Relaxed point defects in Ni7PdSi8 (P-1)

Each is one defect in a periodic cell, named by the atoms that it adds and removes. Nearby atoms may have rearranged, and its site needn't be the most stable one. Unless it was free, the lattice is the bulk crystal's, which may come from another functional.

Co in place of one Pd atom (CoNi28Pd3Si32), relaxed in PBEsol:
64
Lattice="-4.1118 3.7916 6.7338 4.1259 -3.7853 6.7364 6.9807 7.6233 0.0009" pbc="T T T"
Si 3.676 4.827 0.843
Si 0.272 0.942 0.884
Ni 0.958 2.575 2.524
Si 3.214 2.821 2.527
Ni 4.414 6.418 2.529
Ni 5.653 8.75 2.539
Ni 2.19 4.987 2.576
Si 6.701 6.655 2.567
Ni 1.301 -1.158 4.205
Si 4.753 0.444 4.157
Si 0.287 1.016 4.212
Ni 2.54 1.244 4.199
Ni 4.809 2.689 4.198
Si 0.658 4.165 4.2
Si 8.259 4.192 4.211
Si 3.795 4.858 4.231
Ni 6.047 5.044 4.2
Si 4.154 7.947 4.231
Si 2.75 -0.381 5.833
Si 2.271 7.188 5.84
Pd 5.088 -1.203 5.89
Ni 6.302 1.208 5.862
Ni 0.932 2.608 5.875
Ni 8.537 2.635 5.876
Si 3.225 2.858 5.853
Si -1.292 3.442 5.887
Si 6.312 3.481 5.891
Ni 2.167 4.948 5.886
Ni 9.778 4.968 5.884
Co 4.443 6.4 5.886
Si 6.676 6.612 5.89
Ni 5.67 8.786 5.862
Ni 1.296 -1.167 7.575
Si 4.88 0.432 7.644
Si 0.187 1.022 7.579
Pd 2.535 1.237 7.592
Ni -2.78 2.624 7.579
Ni 4.822 2.705 7.587
Si 0.67 4.157 7.586
Si 8.27 4.191 7.573
Si 3.779 4.864 7.551
Ni -1.548 4.993 7.602
Ni 6.043 5.042 7.582
Ni 0.697 6.429 7.6
Si 4.249 7.925 7.557
Pd 1.912 8.821 7.565
Si 2.861 -0.419 9.308
Ni 0.935 2.609 9.292
Si 3.228 2.882 9.309
Si -1.287 3.426 9.272
Si 6.336 3.485 9.265
Ni 2.197 4.97 9.263
Ni 4.452 6.392 9.285
Si 6.709 6.599 9.261
Si 2.242 7.213 9.316
Ni 5.653 8.769 9.282
Ni 1.327 -1.178 10.935
Si 0.299 0.947 10.886
Ni 2.581 1.213 10.914
Ni 4.842 2.666 10.935
Si 3.798 4.827 10.955
Ni 6.057 5.04 10.962
Si 3.325 2.798 12.629
Si 6.727 6.669 12.588
